Relaxed structures: P63/mmc YSF(0001) on P-3m1 La2O3(0001)

2 cells of YSF(0001) on 2 of La2O3(0001), with [1-210] along [11-20]; the film is strained by −2.5% and −2.5% in the plane and +1.3% along its normal. The learned potential PET-MAD placed the film on the substrate, for up to three pairs of terminations. DFT then relaxed up to 6 Å on each side of the interface, with the rest of the substrate held and the rest of the film rigid, and the same atoms of each slab alone.

The interface (12 F, 12 La, 18 O, 12 S and 12 Y atoms), relaxed in r2SCAN+rVV10:
66
Lattice="3.9241 0 0 0 6.7967 0 0 0 57.6" pbc="T T F"
O 3.923 2.262 6.97
O 1.961 5.66 6.97
La 1.959 1.127 7.598
La 3.921 4.525 7.598
O 0.003 0.007 9.133
O 1.965 3.405 9.133
La 3.921 2.263 10.627
La 1.959 5.662 10.627
O 1.964 1.134 11.3
O 0.002 4.532 11.3
O 0 2.266 13.066
O 1.962 5.664 13.066
La 1.962 1.133 13.725
La 0 4.531 13.725
O 0 0 15.215
O 1.962 3.398 15.215
La 0 2.266 16.706
La 1.962 5.664 16.706
O 1.962 1.133 17.364
O 0 4.531 17.364
O 0 2.296 19.093
O 1.962 5.633 19.233
La 1.962 1.163 19.793
La 3.924 4.486 19.84
O 1.961 3.214 21.252
O 0.001 0.255 21.367
La 0.001 2.317 22.772
La 1.961 5.748 22.799
O 3.923 4.595 22.995
O 1.962 1.229 23.678
F 1.96 5.809 25.196
F 0 1.965 25.381
Y 1.961 1.038 25.847
S 3.923 6.659 27.71
S 1.961 3.103 27.813
Y 1.961 5.413 29.189
Y 3.923 2.058 29.367
S 3.923 4.372 30.748
S 1.961 0.837 30.784
Y 1.959 0.909 33.509
F 3.921 2.042 33.509
F 1.959 3.175 33.509
Y 3.921 4.308 33.509
F 1.959 5.441 33.509
F 3.921 6.573 33.509
S 1.958 0.908 36.247
S 3.92 4.306 36.247
Y 3.92 2.041 37.741
Y 1.958 5.439 37.741
S 1.958 3.173 39.234
S 3.92 6.572 39.234
F 1.958 0.909 41.972
F 3.921 2.042 41.972
Y 1.958 3.174 41.971
F 3.921 4.307 41.972
F 1.958 5.44 41.972
Y 3.92 6.573 41.971
S 1.958 3.174 44.71
S 3.92 6.573 44.71
Y 3.921 2.089 46.161
Y 1.959 5.391 46.245
S 1.959 0.925 47.727
S 3.921 4.275 47.673
Y 1.98 1.57 50.181
F 0.028 0.386 50.611
F 0.026 2.748 50.554

The strained slab of P63/mmc YSF(0001) alone (12 F, 12 S and 12 Y atoms), relaxed in r2SCAN+rVV10:
36
Lattice="3.9241 0 0 0 6.7967 0 0 0 40.32" pbc="T T F"
F 3.915 2.675 7.3
F 1.954 5.082 7.539
Y 3.917 4.41 8.232
S 1.954 3.256 10.108
S 3.916 6.499 10.207
Y 3.917 2.012 11.592
Y 1.954 5.454 11.763
S 1.955 0.97 13.149
S 3.917 4.236 13.185
Y 1.956 0.905 15.912
F 3.918 2.038 15.912
F 1.956 3.17 15.912
Y 3.918 4.303 15.912
F 1.956 5.436 15.912
F 3.918 6.569 15.912
S 1.954 0.903 18.651
S 3.917 4.302 18.651
Y 3.917 2.036 20.144
Y 1.955 5.435 20.144
S 1.954 3.169 21.637
S 3.917 6.567 21.637
F 1.955 0.904 24.375
F 3.917 2.037 24.375
Y 1.955 3.17 24.374
F 3.917 4.303 24.375
F 1.955 5.436 24.375
Y 3.917 6.568 24.374
S 1.955 3.17 27.113
S 3.917 6.568 27.113
Y 3.918 2.084 28.564
Y 1.956 5.387 28.648
S 1.956 0.921 30.13
S 3.918 4.27 30.076
Y 1.977 1.566 32.584
F 0.025 0.381 33.014
F 0.023 2.743 32.957
